Relaxed point defects in Sc4Te4Se (C2/m)

Each is one defect in a periodic cell, named by the atoms that it adds and removes. Nearby atoms may have rearranged, and its site needn't be the most stable one. Unless it was free, the lattice is the bulk crystal's, which may come from another functional.

One Te vacancy (Sc24Se6Te23), relaxed in r2SCAN+rVV10:
53
Lattice="1.7509 6.0447 8.6178 0 12.0895 0 -13.4878 24.1789 -0.0223" pbc="T T T"
Se -13.48 28.206 -0.003
Se -13.48 32.241 -0.003
Sc -1.679 6.045 0.79
Sc -1.673 10.082 0.817
Sc -1.673 14.097 0.817
Sc -8.449 16.112 0.765
Sc -8.449 20.156 0.765
Sc -8.438 24.179 0.771
Te -3.637 12.089 1.741
Te -3.63 16.117 1.744
Te -3.63 20.151 1.744
Te -10.411 30.224 1.706
Te -10.367 22.173 1.756
Te -10.367 26.185 1.756
Sc -12.361 36.268 2.319
Sc -5.609 14.106 2.518
Sc -5.606 18.134 2.527
Sc -5.609 22.162 2.518
Sc -12.359 28.196 2.528
Sc -12.359 32.251 2.528
Te -7.444 20.147 3.449
Te -7.444 28.211 3.449
Te -0.696 6.045 3.477
Te -0.626 10.133 3.504
Te -0.626 14.046 3.504
Te -7.437 24.179 3.453
Te -4.301 14.104 5.131
Te -4.297 18.134 5.133
Te -4.301 22.165 5.131
Te -11.042 28.16 5.126
Te -11.042 32.287 5.126
Sc 0.635 6.045 6.073
Sc 0.618 10.11 6.141
Sc 0.618 14.069 6.141
Sc -6.136 20.152 6.064
Sc -6.137 24.179 6.068
Sc -6.136 28.206 6.064
Te -8.134 22.182 6.82
Te -8.134 26.176 6.82
Te -8.103 30.224 6.844
Te -1.366 12.089 6.869
Te -1.323 16.104 6.874
Te -1.323 20.164 6.874
Sc -3.301 18.134 7.812
Sc -3.291 22.167 7.809
Sc -3.291 26.191 7.809
Sc -10.039 28.202 7.808
Sc -10.039 32.245 7.808
Sc -10.064 36.268 7.803
Se 1.737 6.045 8.566
Se -4.992 20.151 8.595
Se -4.999 24.179 8.606
Se -4.992 28.206 8.595

One Se vacancy (Sc24Se5Te24), relaxed in r2SCAN+rVV10:
53
Lattice="1.7509 6.0447 8.6178 0 12.0895 0 -13.4878 24.1789 -0.0223" pbc="T T T"
Se 0 4.023 0
Se 0 8.067 0
Se -6.744 14.106 -0.011
Se -6.744 18.134 -0.011
Se -6.744 22.162 -0.011
Sc -1.671 6.045 0.772
Sc -1.732 9.994 0.818
Sc -1.732 14.184 0.818
Sc -8.438 16.113 0.782
Sc -8.438 20.155 0.782
Sc -8.428 24.179 0.781
Te -3.604 12.089 1.726
Te -3.641 16.13 1.747
Te -3.641 20.138 1.747
Te -10.391 22.168 1.719
Te -10.391 26.189 1.719
Te -10.379 30.224 1.737
Sc -5.594 14.088 2.531
Sc -5.621 18.134 2.519
Sc -5.594 22.18 2.531
Sc -12.356 28.208 2.509
Sc -12.356 32.239 2.509
Sc -12.306 36.268 2.573
Te -0.705 6.045 3.47
Te -0.685 10.092 3.463
Te -0.685 14.086 3.463
Te -7.44 20.161 3.46
Te -7.437 24.179 3.464
Te -7.44 28.197 3.46
Te -4.297 14.116 5.135
Te -4.3 18.134 5.132
Te -4.297 22.152 5.135
Te -11.051 28.227 5.132
Te -11.051 32.221 5.132
Te -11.032 36.268 5.126
Sc 0.569 6.045 6.023
Sc 0.619 10.074 6.087
Sc 0.619 14.105 6.087
Sc -6.143 20.133 6.065
Sc -6.116 24.179 6.076
Sc -6.143 28.225 6.065
Te -8.096 22.175 6.848
Te -8.096 26.183 6.848
Te -1.358 12.089 6.859
Te -1.346 16.124 6.877
Te -1.346 20.145 6.877
Te -8.133 30.224 6.87
Sc -3.309 18.134 7.815
Sc -3.299 22.158 7.813
Sc -3.299 26.2 7.813
Sc -10.004 28.129 7.778
Sc -10.004 32.319 7.778
Sc -10.066 36.268 7.824
